Relaxed structures: Fm-3m KF(100) on I4/mmm Sr2TiO4(001)

1 cell of KF(100) on 1 of Sr2TiO4(001), with [01-1] along [010]; the film is strained by +4.0% and +4.0% in the plane and −1.3% along its normal. The learned potential PET-MAD placed the film on the substrate, for up to three pairs of terminations. DFT then relaxed up to 6 Å on each side of the interface, with the rest of the substrate held and the rest of the film rigid, and the same atoms of each slab alone.

The interface (7 F, 7 K, 12 O, 6 Sr and 3 Ti atoms), relaxed in r2SCAN+rVV10:
35
Lattice="3.8813 0 0 0 3.8813 0 0 0 48" pbc="T T F"
O 3.874 3.88 6.654
Sr 1.946 1.946 6.82
Ti 0.002 0.004 8.594
O 1.937 0.001 8.608
O 3.878 1.942 8.606
Sr 1.942 1.944 10.453
O 3.876 0.001 10.607
O 1.941 1.941 12.92
Sr 0 0 13.079
O 1.941 0 14.91
O 0 1.941 14.91
Ti 1.941 1.941 14.91
Sr 0 0 16.741
O 1.941 1.941 16.899
O 0.001 3.879 19.202
Sr 1.941 1.938 19.363
O 0.001 1.938 21.197
Ti 0.001 3.878 21.198
O 1.942 3.878 21.197
Sr 1.942 1.937 23.016
O 0.002 3.878 23.158
F 1.943 1.935 25.575
K 0.002 3.875 25.696
K 1.944 1.929 28.262
F 0.004 3.87 28.295
F 1.945 1.927 30.883
K 0.004 3.868 30.883
K 1.945 1.927 33.487
F 0.004 3.868 33.487
F 1.945 1.927 36.09
K 0.004 3.868 36.09
K 1.955 1.935 38.701
F 0.002 3.87 38.714
F 1.945 1.925 41.29
K 0.004 3.868 41.309

The strained slab of Fm-3m KF(100) alone (7 F and 7 K atoms), relaxed in r2SCAN+rVV10:
14
Lattice="3.8813 0 0 0 3.8813 0 0 0 28.8" pbc="T T F"
F 1.947 1.916 6.596
K 0.007 3.857 6.579
K 1.947 1.916 9.19
F 0.006 3.857 9.179
F 1.947 1.916 11.795
K 0.007 3.857 11.795
K 1.947 1.916 14.399
F 0.007 3.857 14.399
F 1.947 1.916 17.003
K 0.007 3.857 17.003
K 1.958 1.924 19.613
F 0.004 3.858 19.626
F 1.947 1.914 22.202
K 0.007 3.856 22.221
